Relaxed structures from a DFT study of one Cd atom on free-standing monolayer 1H-WS2 with two S vacancies, one in each face and as close as they can be

They can include metastable forms and reference structures, such as a clean host or a free molecule. Learned potentials proposed many of the starting structures, and made any amorphous part.

A slab (CdS52W27), relaxed in r2SCAN+rVV10:
80
Lattice="14.2655 8.2362 0 -14.2655 8.2362 0 0 0 17" pbc="T T F"
S -1.543 2.662 5.799
S 1.54 2.662 5.799
S -4.745 2.761 5.799
S 4.742 2.761 5.799
S -9.541 5.53 5.803
S -6.348 5.516 5.801
S -3.162 5.486 5.8
S -0.001 5.48 5.803
S 3.159 5.486 5.8
S 6.345 5.516 5.801
S 9.538 5.53 5.803
S -11.21 8.274 5.799
S -7.955 8.264 5.8
S -4.756 8.259 5.803
S -1.585 8.252 5.801
S 1.583 8.252 5.801
S 4.754 8.259 5.803
S 7.952 8.264 5.8
S 11.208 8.274 5.799
S -6.337 11.008 5.801
S -3.153 11.026 5.8
S -0.001 11.017 5.799
S 3.15 11.026 5.8
S 6.334 11.008 5.801
S -1.516 13.84 5.799
S 1.514 13.84 5.799
W -1.42 0.842 7.352
W 1.417 0.841 7.352
W -3.151 3.644 7.359
W -0.001 3.623 7.36
W 3.148 3.644 7.359
W -6.339 3.682 7.361
W 6.337 3.682 7.361
W -7.944 6.435 7.361
W -4.751 6.419 7.361
W -1.583 6.41 7.361
W 1.581 6.41 7.361
W 4.749 6.419 7.361
W 7.942 6.435 7.361
W -11.149 6.459 7.36
W 11.146 6.459 7.36
W -9.556 9.176 7.359
W -6.352 9.174 7.361
W -3.166 9.183 7.361
W -0.001 9.177 7.361
W 3.163 9.183 7.361
W 6.35 9.174 7.361
W 9.553 9.176 7.359
W -4.742 11.931 7.361
W 4.739 11.931 7.361
W -1.563 11.957 7.359
W 1.56 11.957 7.359
W -0.001 14.857 7.352
S -1.543 2.656 8.915
S 1.54 2.656 8.915
S -4.744 2.761 8.92
S 4.741 2.761 8.92
S -9.542 5.531 8.918
S -6.347 5.516 8.92
S -3.162 5.484 8.921
S -0.001 5.478 8.918
S 3.159 5.484 8.921
S 6.345 5.516 8.92
S 9.54 5.531 8.918
S -11.215 8.277 8.915
S -7.957 8.265 8.921
S -4.756 8.259 8.919
S -1.585 8.252 8.92
S 1.583 8.252 8.92
S 4.754 8.259 8.919
S 7.954 8.265 8.921
S 11.213 8.277 8.915
S -6.337 11.008 8.92
S -3.151 11.027 8.921
S -0.001 11.019 8.92
S 3.149 11.027 8.921
S 6.334 11.008 8.92
S -1.511 13.843 8.915
S 1.509 13.843 8.915
Cd -0.003 0.036 11.201

A slab (CdS52W27), relaxed in r2SCAN+rVV10:
80
Lattice="14.2655 8.2362 0 -14.2655 8.2362 0 0 0 17" pbc="T T F"
Cd -0.006 16.459 5.8
S -1.545 2.621 8.083
S 1.538 2.621 8.084
S -3.163 5.449 8.078
S -0.003 5.443 8.08
S 3.157 5.449 8.078
S -6.349 5.481 8.078
S 6.343 5.481 8.078
S -11.217 8.242 8.084
S -7.959 8.23 8.078
S -4.758 8.224 8.08
S -1.587 8.218 8.078
S 1.581 8.218 8.078
S 4.752 8.224 8.08
S 7.952 8.23 8.078
S 11.211 8.242 8.083
S -9.526 10.962 8.079
S -6.339 10.973 8.078
S -3.153 10.992 8.078
S -0.003 10.984 8.079
S 3.147 10.992 8.078
S 6.332 10.973 8.078
S 9.52 10.962 8.079
S -4.728 13.732 8.08
S 4.721 13.733 8.08
S -1.513 13.808 8.083
S 1.506 13.808 8.083
W -3.153 3.609 9.64
W -0.003 3.588 9.639
W 3.146 3.609 9.64
W -7.946 6.4 9.638
W -4.753 6.384 9.638
W -1.585 6.375 9.638
W 1.579 6.375 9.638
W 4.747 6.384 9.638
W 7.94 6.4 9.638
W -12.85 9.043 9.647
W 12.844 9.043 9.647
W -9.558 9.141 9.64
W -6.354 9.139 9.638
W -3.168 9.148 9.638
W -0.003 9.142 9.638
W 3.161 9.148 9.638
W 6.348 9.139 9.638
W 9.551 9.141 9.64
W -7.931 11.883 9.638
W -4.744 11.896 9.638
W -1.565 11.922 9.64
W 1.558 11.922 9.64
W 4.738 11.896 9.638
W 7.924 11.883 9.638
W -3.121 14.66 9.638
W 3.115 14.66 9.638
W -0.003 14.822 9.647
S -1.545 2.627 11.2
S 1.538 2.627 11.2
S -0.003 5.445 11.195
S -6.349 5.481 11.197
S -3.164 5.451 11.199
S 3.158 5.451 11.199
S 6.343 5.481 11.197
S -11.212 8.239 11.2
S -7.957 8.229 11.199
S -4.758 8.224 11.196
S -1.587 8.218 11.197
S 1.581 8.218 11.197
S 4.752 8.224 11.196
S 7.95 8.229 11.199
S 11.206 8.239 11.199
S -9.525 10.963 11.2
S -6.338 10.973 11.197
S -3.155 10.991 11.199
S -0.003 10.982 11.2
S 3.148 10.991 11.199
S 6.332 10.973 11.197
S 9.518 10.963 11.2
S -4.729 13.731 11.195
S 4.723 13.731 11.195
S -1.518 13.805 11.199
S 1.512 13.805 11.2
